Relaxed structures: amorphous SiO2/HfO2 with an oxide layer of 75% Sn and 25% Tl

Each slab has the added oxide between SiO2 below and HfO2 above. Learned potentials melted, quenched and relaxed it. DFT then relaxed only its middle, for up to 12 steps.

A slab (Hf24O109Si24Sn6Tl2), relaxed in r2SCAN:
165
Lattice="10.5 0 0 0 10.5 0 0 0 29" pbc="T T F"
O 2.17 0.05 5.094
O 4.675 0.869 5.119
O 9.89 1.242 5.053
O 7.197 1.579 5.296
O 4.207 8.718 5.456
O 5.341 3.475 5.574
Si 0.76 0.581 5.747
Si 3.661 10.243 5.724
Si 5.706 1.906 5.839
O 4.379 6.017 5.833
O 2.787 3.875 5.936
Si 8.631 1.666 6.046
Si 4.265 4.461 6.288
Si 4.683 7.5 6.446
O 0.191 9.733 6.453
O 8.65 3.185 6.636
O 0.354 4.46 6.604
O 1.183 1.843 6.672
O 6.298 7.531 6.708
Si 1.56 3.396 6.883
O 8.454 5.859 7.011
Si 9.352 4.511 7.239
O 8.646 0.603 7.289
O 3.704 10.429 7.349
O 5.608 1.663 7.456
Si 7.62 7.162 7.595
O 8.622 8.437 7.592
Si 9.533 9.768 7.596
O 3.813 7.754 7.802
O 4.452 4.374 7.912
Si 4.726 0.668 8.379
O 2.054 3.38 8.428
O 9.582 4.357 8.835
Si 3.264 4.279 9.018
O 2.635 5.746 9.031
O 10.252 10.051 9.033
O 6.948 6.917 9.072
Si 3.177 7.237 9.144
O 3.685 1.36 9.408
O 5.612 10.222 9.352
O 1.81 8.039 9.478
O 8.006 10.113 10.142
O 4.396 7.303 10.191
Si 9.868 4.821 10.357
Si 5.994 7.127 10.389
O 3.792 3.908 10.48
O 0.49 5.966 10.517
Si 9.548 9.855 10.479
Si 0.911 7.496 10.714
Si 6.506 9.996 10.704
Si 2.916 1.052 10.784
O 1.491 1.8 10.824
O 10.065 8.376 10.948
O 8.547 5.477 10.982
O 6.962 3.267 11.087
O 2.719 10.003 11.147
O 6.421 8.457 11.187
O 10.242 3.584 11.322
O 6.111 5.868 11.387
O 9.806 0.308 11.747
Si 7.278 4.767 11.666
O 6.184 0.422 12.01
O 3.765 1.753 11.994
Si 0.933 2.763 12.015
Si 3.658 3.407 12.025
O 1.946 7.642 11.983
O 2.136 3.746 12.508
Si 2.676 9.034 12.455
Sn 6.564 2.526 12.895
O 4.837 3.867 12.968
O 4.165 8.866 13.014
Si 9.683 0.859 13.261
O 0.444 1.901 13.306
O 7.405 4.465 13.266
O 8.39 1.775 13.631
O 1.667 9.584 13.621
Sn 5.156 10.348 13.909
Sn 0.052 7.919 14.121
Tl 5.383 5.924 14.256
O 9.592 10.08 14.298
O 5.706 1.669 14.397
O 6.583 9.277 14.727
O 3.887 10.441 15.432
O 8.758 7.657 15.456
Sn 2.011 10.099 15.614
Hf 8.123 9.638 15.755
Tl 8.592 2.784 15.878
O 1.031 8.332 15.949
O 9.923 4.471 16.011
O 0.79 1.021 16.137
O 7.058 4.594 16.154
Sn 8.559 5.91 16.291
O 7.596 0.99 16.439
O 7.521 9.215 17.666
O 9.895 6.372 17.847
O 2.169 9.83 17.756
O 4.804 2.822 17.889
O 1.966 2.882 17.911
O 1.92 6.236 17.882
O 7.315 6.422 17.895
O 10.067 9.783 17.935
O 9.929 2.727 17.981
O 4.818 6.389 17.968
O 5.013 9.786 18.036
Hf 6.069 1.159 18.067
O 7.241 2.875 18.069
Hf 0.887 8.066 18.081
Hf 0.813 1.108 18.156
Hf 0.807 4.521 18.208
Hf 6.108 4.567 18.215
Sn 6.053 8.023 18.406
Hf 3.419 2.82 19.413
Hf 3.364 6.299 19.432
Hf 8.729 9.72 19.442
Hf 3.482 9.851 19.426
O 7.514 0.875 19.463
Hf 8.64 2.736 19.507
Hf 8.681 6.355 19.546
O 2.308 1.044 19.617
O 2.307 8.106 19.557
O 2.267 4.562 19.705
O 7.541 4.639 19.684
O 10.024 1.032 19.915
O 4.835 1.111 19.857
O 4.803 4.56 19.867
O 10.078 4.573 19.86
O 7.516 8.04 19.884
O 10.108 8.007 19.861
O 4.761 8.051 19.97
O 3.679 2.8 21.579
O 8.93 2.794 21.575
O 3.672 6.309 21.583
O 8.923 6.304 21.576
O 3.67 9.807 21.58
O 8.92 9.805 21.574
O 0.957 2.801 21.767
O 6.206 2.802 21.767
O 0.95 6.304 21.774
O 6.198 6.305 21.777
O 0.948 9.805 21.774
O 6.197 9.803 21.776
Hf 5.085 1.054 22.063
Hf 10.335 1.054 22.06
Hf 10.341 4.549 22.058
Hf 5.09 4.551 22.064
Hf 5.083 8.055 22.068
Hf 10.335 8.055 22.06
Hf 2.422 2.802 23.162
Hf 7.674 2.799 23.159
Hf 2.421 6.304 23.165
Hf 7.673 6.302 23.161
Hf 2.418 9.805 23.164
Hf 7.671 9.802 23.16
O 8.964 1.049 23.533
O 3.713 1.054 23.537
O 8.968 4.548 23.527
O 3.717 4.553 23.533
O 3.712 8.059 23.54
O 8.964 8.054 23.531
O 1.271 1.057 23.589
O 6.523 1.055 23.588
O 1.277 4.551 23.588
O 6.529 4.55 23.588
O 1.271 8.054 23.588
O 6.524 8.053 23.591

A slab (Hf24O109Si24Sn6Tl2), relaxed in r2SCAN:
165
Lattice="10.5 0 0 0 10.5 0 0 0 29" pbc="T T F"
O 2.688 8.373 5.093
O 5.634 8.903 5.133
O 8.114 7.74 5.19
O 8.917 5.226 5.425
O 0.233 7.231 5.415
O 9.83 2.774 5.638
O 7.098 3.295 5.842
O 2.514 5.866 5.763
Si 4.132 8.754 5.795
O 1.936 1.716 5.913
Si 9.237 6.753 5.853
Si 1.753 7.309 5.941
Si 7.04 8.724 5.937
O 4.581 2.198 6.103
Si 8.638 3.799 6.139
O 4.945 4.82 6.084
O 7.721 10.191 6.156
O 3.812 10.216 6.403
O 10.269 0.332 6.509
Si 0.407 1.832 6.465
Si 5.612 3.394 6.507
Si 3.354 1.25 6.614
Si 3.883 5.871 6.658
O 4.424 7.41 6.683
Si 8.854 0.055 7.269
O 9.16 6.843 7.476
O 6.888 8.104 7.459
O 1.863 7.658 7.56
O 8.757 3.938 7.766
O 0.353 2.418 8.003
O 8.46 1.379 8.119
O 5.71 3.415 8.111
O 3.043 1.366 8.183
O 3.432 5.638 8.213
Si 8.254 7.881 8.331
O 9.001 9.326 8.313
Si 9.342 2.672 8.597
Si 2.546 6.866 8.838
O 1.315 6.12 9.629
Si 5.727 3.112 9.701
Si 3.271 1.492 9.767
O 3.471 7.746 9.777
O 7.954 7.572 9.859
O 4.832 1.824 9.973
O 9.574 2.986 10.155
O 7.127 2.761 10.424
O 3.127 0.061 10.464
O 5.07 4.346 10.533
O 2.373 2.551 10.626
Si 0.679 5.896 11.096
O 9.58 6.086 11.155
Si 8.481 2.68 11.317
Si 8.162 6.866 11.283
O 6.803 5.997 11.436
O 0.983 4.433 11.717
Sn 3.552 7.575 11.694
O 4.933 9.077 11.84
O 8.86 1.241 11.946
Si 5.588 5.057 11.881
Si 3.752 10.215 11.92
Si 1.706 3.033 12.025
O 1.494 6.988 12.003
O 2.607 9.155 12.43
O 10.374 9.737 12.449
O 8.496 3.724 12.532
O 4.232 5.873 12.46
O 8.207 7.757 12.629
O 0.803 1.84 12.71
O 3.822 0.938 12.928
Si 10.041 0.73 12.97
O 6.04 4.14 13.105
O 2.707 3.368 13.332
Sn 1.065 8.595 13.532
Tl 6.548 0.748 13.627
Si 7.542 4.13 13.819
O 8.05 5.629 14.216
Si 8.451 7.201 14.154
Sn 3.039 5.227 14.295
O 2.351 7.232 14.433
O 10.113 7.325 14.358
O 9.595 0.73 14.528
Sn 2.684 1.448 14.555
O 1.556 10.269 14.592
O 7.529 3.117 15.025
O 4.719 5.518 15.245
O 7.724 8.03 15.276
O 1.448 4.908 15.375
O 4.295 1.978 15.468
O 6.309 10.349 15.786
Sn 0.884 6.748 15.955
Hf 0.02 0.182 16.281
O 1.627 1.575 16.294
O 0.947 8.701 16.456
Hf 5.27 1.088 16.941
Hf 7.211 8.954 17.015
Tl 8.232 3.637 17.131
Sn 4.61 5.978 17.155
O 2.737 6.845 17.284
O 8.988 9.835 17.384
O 10.419 6.048 17.506
O 5.472 7.714 17.642
O 9.996 1.608 17.74
O 3.523 4.332 17.728
O 3.677 0.122 17.84
O 5.702 2.575 18.202
O 7.966 7.369 18.22
Hf 2.305 8.733 18.203
O 1.18 3.502 18.341
O 6.368 10.407 18.297
Hf 1.915 1.636 18.398
O 1.013 10.256 18.445
Hf 1.798 5.389 18.652
O 5.678 5.329 18.805
O 1.163 7.532 19.212
Hf 9.617 0.203 19.387
Hf 4.555 3.67 19.422
Hf 9.696 6.954 19.392
Hf 10.052 3.263 19.598
Hf 6.615 6.917 19.604
Hf 4.946 10.121 19.689
O 3.432 1.949 19.807
O 0.236 5.186 19.911
O 3.353 8.94 19.904
O 0.66 1.67 20.029
O 8.545 1.834 19.986
O 8.191 5.609 20.047
O 9.008 8.84 20.018
O 3.184 5.184 20.053
O 6.098 8.706 20.23
O 4.54 0.064 21.648
O 9.789 0.066 21.647
O 4.535 3.574 21.645
O 9.786 3.566 21.647
O 4.541 7.066 21.645
O 9.79 7.069 21.644
O 2.013 0.068 21.842
O 7.263 0.067 21.839
O 2.01 3.567 21.842
O 7.26 3.568 21.841
O 2.016 7.069 21.837
O 7.265 7.069 21.844
Hf 3.126 1.818 22.131
Hf 8.377 1.818 22.131
Hf 3.128 5.319 22.129
Hf 8.377 5.318 22.13
Hf 3.132 8.819 22.131
Hf 8.381 8.818 22.132
Hf 0.544 0.065 23.23
Hf 5.797 0.066 23.229
Hf 0.54 3.566 23.231
Hf 5.789 3.568 23.229
Hf 0.547 7.067 23.226
Hf 5.794 7.067 23.231
O 4.5 1.823 23.6
O 9.749 1.818 23.604
O 4.497 5.321 23.605
O 9.75 5.321 23.601
O 4.505 8.817 23.605
O 9.755 8.819 23.604
O 1.689 1.816 23.658
O 6.94 1.816 23.654
O 1.69 5.318 23.652
O 6.939 5.316 23.655
O 1.696 8.816 23.654
O 6.946 8.819 23.656

A slab (Hf24O109Si24Sn6Tl2), relaxed in r2SCAN:
165
Lattice="10.5 0 0 0 10.5 0 0 0 29" pbc="T T F"
O 8.064 9.692 5.054
O 6.904 7.275 5.295
O 8.141 2.042 5.495
O 1.685 6.778 5.565
O 9.667 7.594 5.569
O 1.143 9.414 5.559
O 4.306 6.373 5.691
Si 8.178 8.204 5.759
O 1.596 1.596 5.873
O 2.412 4.269 5.933
Si 8.206 0.493 6.049
Si 0.683 7.931 6.093
O 10.346 3.455 6.247
Si 2.838 5.842 6.218
Si 5.647 7.048 6.347
Si 0.858 0.258 6.441
Si 1.409 3.101 6.506
O 9.749 0.4 6.563
Si 8.802 3.103 6.572
O 8.108 4.556 6.747
O 6.993 0.261 7.144
O 5.395 8.51 7.077
O 7.948 8.412 7.38
O 6.148 6.028 7.495
O 0.767 7.976 7.723
O 2.857 6.079 7.812
Si 6.639 9.309 7.812
O 8.52 2.298 7.968
O 1.36 10.481 7.964
O 1.627 2.932 8.093
Si 7.375 5.182 8.064
Si 0.899 9.18 8.814
O 8.226 6.404 8.898
O 9.689 9.21 8.927
O 6.852 3.969 8.998
Si 8.496 8.094 9.334
Si 3.036 5.95 9.392
O 7.021 9 9.365
Si 9.181 2.426 9.477
Si 1.171 3.621 9.525
O 10.038 3.804 9.453
O 1.725 5.115 9.816
O 3.288 7.478 9.827
O 10.12 1.265 10.031
O 4.279 5.124 10.089
O 1.242 8.805 10.315
Si 6.515 3.318 10.445
O 4.522 9.796 10.364
O 5.377 2.207 10.602
O 1.573 2.642 10.72
O 8.063 2.703 10.782
Si 4.284 8.28 10.831
O 5.582 7.243 10.939
O 9.044 7.994 10.891
Si 5.218 5.705 11.306
Si 0.662 1.187 11.418
Si 10.451 8.703 11.399
Sn 4.145 0.857 11.532
O 6.379 4.578 11.478
O 2.208 0.57 11.739
O 10.399 10.224 11.931
O 3.637 8.28 12.331
O 0.43 7.581 12.46
O 10.498 2.163 12.626
O 9.447 5.244 12.694
O 4.421 5.768 12.731
Sn 8.999 3.358 12.778
Tl 2.877 3.47 12.894
O 1.614 5.24 12.902
Si 0.32 6.105 13.089
O 5.076 0.422 13.192
Si 4.128 7.227 13.463
O 7.629 2.745 14.01
O 5.579 7.764 14.003
O 0.124 6.484 14.713
O 3.185 7.199 14.728
Hf 4.858 10.249 15.008
O 7.807 6.145 15.101
O 2.958 10.385 15.15
Tl 6.614 3.29 15.748
Si 9.292 6.422 15.711
Sn 0.853 3.476 15.821
Sn 6.108 6.897 15.758
O 5.325 1.329 16.143
O 2.283 4.842 16.116
O 5.31 5.07 16.084
Sn 1.994 6.769 16.228
O 5.327 8.675 16.333
O 9.271 7.87 16.393
O 9.706 5.005 16.454
O 1.431 8.687 16.507
Si 2.018 10.209 16.477
O 0.963 0.939 16.628
O 3.214 10.236 17.713
O 3.517 6.76 17.79
O 6.182 3.223 17.902
O 6.122 6.762 17.938
O 3.66 3.132 18.024
O 0.85 3.235 18.009
O 0.849 6.561 17.979
O 8.723 10.254 17.965
O 8.847 3.025 18.086
Sn 4.775 1.46 18.221
Hf 4.694 4.912 18.208
Hf 10.076 1.31 18.348
Hf 9.843 8.411 18.263
O 8.87 6.535 18.422
Hf 4.787 8.427 18.369
O 5.792 10.213 18.378
Hf 9.89 4.811 18.529
O 0.603 10.02 18.585
Hf 7.436 3.067 19.623
Hf 2.187 3.165 19.574
Hf 2.071 6.694 19.615
Hf 7.427 10.22 19.607
O 3.301 1.355 19.734
O 3.235 4.969 19.662
Hf 7.355 6.615 19.671
O 3.247 8.448 19.728
Hf 2.163 10.173 19.708
O 8.422 8.471 19.784
O 8.573 1.359 19.934
O 5.903 4.925 19.907
O 0.776 1.536 20.037
O 5.985 1.558 20.014
O 8.452 4.768 20.005
O 0.751 4.888 20.079
O 0.661 8.14 20.104
O 5.918 8.247 20.061
O 1.854 3.133 21.732
O 7.11 3.129 21.74
O 1.859 6.628 21.732
O 7.11 6.623 21.736
O 1.854 10.126 21.731
O 7.104 10.132 21.738
O 4.58 3.129 21.925
O 9.83 3.133 21.936
O 4.582 6.629 21.933
O 9.831 6.632 21.928
O 4.578 10.132 21.934
O 9.824 10.129 21.923
Hf 0.44 1.379 22.212
Hf 5.695 1.381 22.223
Hf 0.445 4.883 22.217
Hf 5.697 4.878 22.22
Hf 0.444 8.383 22.213
Hf 5.692 8.38 22.22
Hf 3.107 3.128 23.316
Hf 8.358 3.13 23.326
Hf 3.106 6.628 23.319
Hf 8.36 6.629 23.321
Hf 3.104 10.129 23.318
Hf 8.358 10.128 23.32
O 1.807 1.379 23.684
O 4.249 1.383 23.744
O 7.06 1.383 23.699
O 9.502 1.375 23.74
O 1.809 4.884 23.694
O 4.251 4.875 23.739
O 7.061 4.879 23.698
O 9.504 4.884 23.745
O 1.811 8.381 23.688
O 4.252 8.378 23.744
O 7.063 8.379 23.69
O 9.505 8.382 23.741

A slab (Hf24O109Si24Sn6Tl2), relaxed in r2SCAN:
165
Lattice="10.5 0 0 0 10.5 0 0 0 30" pbc="T T F"
O 3.106 8.949 5.483
O 0.48 10.253 5.512
O 5.95 8.423 5.634
O 4.925 0.256 5.963
O 8.492 9.428 6.07
O 8.967 1.576 6.212
Si 4.584 9.181 6.16
Si 1.683 9.349 6.206
O 7.892 6.78 6.309
Si 9.61 0.079 6.39
Si 7.364 8.308 6.478
O 0.907 7.991 6.599
O 6.48 2.259 6.726
O 8.209 4.13 6.902
O 10.202 5.732 7.021
Si 8.014 2.541 7.134
Si 5.309 1.259 7.167
Si 8.597 5.654 7.253
O 3.987 2.076 7.536
O 2.145 10.183 7.518
Si 0.682 6.831 7.677
O 4.511 8.769 7.755
O 10.131 0.107 7.947
O 2.105 6.207 8.049
O 7.072 8.589 8.061
O 5.833 0.377 8.43
Si 1.116 0.447 8.511
O 1.533 2.036 8.496
O 8.243 2.182 8.706
Si 3.064 2.583 8.734
Si 5.747 9.278 8.7
O 3.358 4.165 8.802
O 8.265 6.064 8.803
O 0.012 7.313 9.082
Si 2.675 5.5 9.369
Si 9.227 6.737 9.932
O 1.213 10.358 9.974
O 3.631 1.918 10.138
O 5.545 8.71 10.147
O 1.48 4.857 10.244
Si 8.694 2.242 10.251
O 10.105 3.028 10.301
O 3.382 6.601 10.322
O 8.859 0.723 10.847
O 8.518 7.855 10.871
Si 0.197 4.343 11.038
O 9.643 5.576 10.976
O 7.734 3.007 11.351
O 1.611 8.354 11.547
Si 1.511 9.966 11.485
O 5.257 0.253 11.635
Si 3.975 1.254 11.565
Si 2.884 7.328 11.714
Si 5.311 9.126 11.675
O 2.794 0.26 12.02
O 4.04 8.326 12.225
Si 9.333 0.378 12.371
Si 8.042 8.146 12.406
O 0.412 0.109 12.458
O 6.507 8.559 12.538
O 0.527 3.979 12.557
O 4.124 2.359 12.73
O 2.54 6.207 12.778
O 8.761 9.492 12.95
Si 7.886 2.85 12.978
O 9.038 1.708 13.261
O 8.229 6.87 13.346
O 6.586 2.149 13.602
O 8.183 4.238 13.746
Sn 1.315 5.206 13.907
Si 5.083 2.549 14.039
Si 8.586 5.683 14.383
O 5.09 4.043 14.569
O 10.158 5.799 14.694
Tl 1.883 1.472 14.837
O 2.361 3.839 14.806
O 4.618 1.538 15.246
O 2.15 6.285 15.552
O 5.024 6.534 15.592
Hf 3.814 4.947 15.79
O 7.966 5.93 15.873
Tl 8.68 2.08 16.511
O 7.039 8.405 17.014
Sn 5.237 2.021 17.093
O 10.466 8.034 17.111
O 6.708 0.659 17.238
O 3.78 3.466 17.222
Sn 8.645 7.227 17.199
Sn 1.87 7.26 17.233
Hf 5.173 7.493 17.201
O 3.444 8.657 17.223
O 6.621 3.435 17.327
O 3.563 6.038 17.782
O 4.495 1.046 18.734
O 5.99 6.301 18.716
Sn 7.095 9.886 18.714
O 8.959 0.472 18.813
O 1.282 5.81 18.803
O 8.772 5.851 18.757
O 1.477 3.215 18.899
O 8.806 3.282 18.914
O 1.6 0.344 18.952
O 1.691 8.377 18.988
O 8.612 8.478 18.988
Hf 3.204 4.325 19.072
Hf 6.967 4.376 19.08
O 5.343 8.878 19.051
Hf 3.396 9.674 19.2
Hf 10.457 9.562 19.311
Sn 10.394 4.356 19.395
O 5.085 3.755 19.472
Hf 8.669 1.734 20.437
Hf 1.614 1.714 20.468
Hf 5.082 1.941 20.523
Hf 1.73 6.98 20.543
Hf 5.396 7.17 20.519
O 6.854 0.376 20.562
O 6.99 2.856 20.58
Hf 8.609 7.045 20.574
O 3.504 8.104 20.595
O 3.239 2.856 20.694
O 10.418 8.088 20.726
O 10.394 2.807 20.833
O 3.27 5.564 20.79
O 3.423 0.307 20.941
O 10.396 0.256 20.946
O 6.999 5.57 20.922
O 10.372 5.577 20.973
O 6.995 8.141 20.982
O 1.652 1.413 22.582
O 5.153 1.413 22.585
O 8.653 1.414 22.585
O 1.654 6.665 22.591
O 5.153 6.661 22.588
O 8.657 6.665 22.588
O 1.657 4.138 22.78
O 5.155 4.134 22.782
O 8.656 4.138 22.785
O 1.656 9.386 22.783
O 5.157 9.384 22.78
O 8.655 9.386 22.782
Hf 6.907 0.001 23.069
Hf 10.405 0.001 23.066
Hf 6.906 5.25 23.07
Hf 3.406 5.251 23.07
Hf 10.406 5.253 23.073
Hf 3.407 10.499 23.065
Hf 1.656 2.663 24.168
Hf 5.155 2.662 24.171
Hf 8.656 2.662 24.171
Hf 1.655 7.915 24.176
Hf 5.155 7.913 24.172
Hf 8.655 7.914 24.172
O 3.405 1.367 24.536
O 6.906 1.367 24.543
O 10.405 1.368 24.538
O 3.407 6.618 24.544
O 6.906 6.618 24.541
O 10.404 6.619 24.547
O 3.405 3.809 24.596
O 6.904 3.808 24.597
O 10.408 3.808 24.595
O 3.407 9.06 24.596
O 6.904 9.059 24.596
O 10.405 9.061 24.595

A slab (Hf24O109Si24Sn6Tl2), relaxed in r2SCAN:
165
Lattice="10.5 0 0 0 10.5 0 0 0 29" pbc="T T F"
O 5.563 3.87 5.085
O 8.309 4.967 5.099
O 2.836 3.386 5.319
O 0.028 6.51 5.358
O 0.514 9.245 5.474
O 0.252 3.848 5.582
O 1.137 1.319 5.777
Si 7.028 4.199 5.787
Si 9.777 5.136 5.821
O 6.629 0.207 5.979
O 9.182 0.542 5.998
O 7.637 2.713 5.995
Si 4.324 3.213 5.961
O 4.456 1.588 6.09
Si 1.472 2.885 6.055
O 4.326 9.26 6.138
Si 0.607 7.782 6.189
Si 0.201 0.11 6.31
Si 5.103 0.162 6.531
Si 7.81 1.194 6.495
O 2.194 7.564 6.507
O 6.644 5.121 7.082
Si 3.623 8.075 7.077
O 4.559 6.758 7.291
O 4.365 4.037 7.383
O 9.522 5.233 7.408
O 10.154 7.907 7.512
O 1.792 2.909 7.647
Si 5.218 5.362 7.85
O 0.399 10.289 7.931
O 5.194 0.178 8.139
O 7.838 1.337 8.096
O 3.38 8.829 8.503
Si 10.381 8.952 8.744
O 1.702 5.398 8.763
Si 9.35 4.66 8.89
Si 1.496 3.776 8.976
O 10.424 3.501 9.141
O 7.978 3.847 9.187
Si 4.464 9.772 9.253
Si 7.829 2.215 9.438
O 5.316 5.337 9.45
O 1.04 7.986 9.471
O 9.847 5.917 9.825
Si 0.93 6.42 9.806
O 5.575 8.84 9.945
O 9.519 9.268 10.097
O 9.07 1.652 10.289
O 3.741 0.122 10.418
O 6.523 2.014 10.385
O 2.123 3.397 10.416
O 1.184 10.429 10.895
Si 5.472 5.374 11.066
O 1.598 6.16 11.246
O 6.141 6.808 11.438
Si 5.303 8.206 11.412
Si 2.609 0.224 11.539
O 3.712 7.775 11.478
Si 10.376 9.639 11.487
O 6.44 4.253 11.678
O 4.034 5.25 11.807
Si 9.334 1.753 11.87
Si 6.528 2.643 11.906
Si 1.718 3.035 11.967
O 0.142 2.656 12.135
Si 2.961 6.438 12.069
O 2.666 1.717 12.156
O 9.568 0.231 12.368
Tl 8.654 6.598 12.437
O 0.448 8.479 12.441
O 5.728 9.276 12.507
O 8.014 2.389 12.568
O 5.341 2.111 12.809
O 2.91 9.98 13.003
O 2.028 4.027 13.181
O 2.541 6.736 13.611
Sn 4.243 0.941 13.917
O 8.295 8.584 13.981
Sn 1.735 8.528 14.057
O 5.484 7.074 14.347
Sn 6.391 8.844 14.378
O 9.168 6.165 14.811
O 2.954 1.874 14.98
O 5.479 10.477 15.002
Sn 2.188 3.661 15.173
O 0.266 8.809 15.303
O 3.073 8.524 15.536
Sn 8.972 4.46 15.727
Sn 4.113 6.785 15.688
O 0.418 4.17 15.825
O 3.629 4.851 15.815
Hf 9.081 7.897 15.777
O 7.168 3.908 15.88
Tl 0.29 0.736 16.094
O 7.162 8.573 16.25
O 2.008 3.013 17.443
O 4.622 7.641 17.4
O 9.104 5.615 17.49
O 2.218 0.353 17.607
O 8.701 0.439 17.644
O 5.341 2.75 17.684
O 9.066 3.148 17.707
O 5.448 5.283 17.827
O 2.047 5.446 17.892
O 9.129 8.207 17.874
Hf 6.992 3.921 17.962
O 5.434 10.314 17.965
Hf 3.737 4.079 18.111
Hf 0.342 4.257 18.109
Hf 3.441 9.319 18.073
Hf 7.365 9.525 18.069
O 1.717 8.28 18.233
Hf 8.79 6.736 19.209
Hf 5.359 6.765 19.245
Hf 1.909 1.42 19.262
Hf 5.396 1.385 19.26
Hf 9.03 1.572 19.253
O 7.037 7.894 19.303
O 7.161 2.582 19.434
Hf 2.096 6.804 19.358
O 3.633 2.656 19.504
O 0.339 2.848 19.482
O 7.293 5.36 19.62
O 0.142 5.738 19.664
O 3.803 7.977 19.691
O 3.605 0.129 19.753
O 7.256 0.16 19.802
O 0.179 0.323 19.764
O 3.753 5.385 19.759
O 5.443 1.348 21.404
O 1.938 1.351 21.405
O 8.942 1.352 21.405
O 1.947 6.601 21.419
O 5.446 6.6 21.419
O 8.949 6.605 21.425
O 1.942 4.074 21.61
O 5.446 4.073 21.607
O 8.945 4.078 21.613
O 1.947 9.321 21.602
O 5.445 9.319 21.603
O 8.946 9.324 21.611
Hf 0.196 5.192 21.906
Hf 3.695 5.189 21.899
Hf 7.195 5.192 21.904
Hf 0.197 10.44 21.887
Hf 3.696 10.438 21.885
Hf 7.194 10.437 21.889
Hf 1.942 2.599 22.993
Hf 5.443 2.599 22.992
Hf 8.942 2.599 22.994
Hf 1.948 7.855 23
Hf 5.446 7.853 23.001
Hf 8.948 7.856 23.007
O 0.19 1.304 23.362
O 3.693 1.306 23.357
O 7.192 1.305 23.361
O 0.193 3.746 23.428
O 3.693 3.747 23.422
O 7.192 3.746 23.426
O 0.203 6.559 23.382
O 3.698 6.558 23.373
O 7.196 6.558 23.379
O 0.2 9.002 23.421
O 3.697 9.003 23.421
O 7.194 9.001 23.422
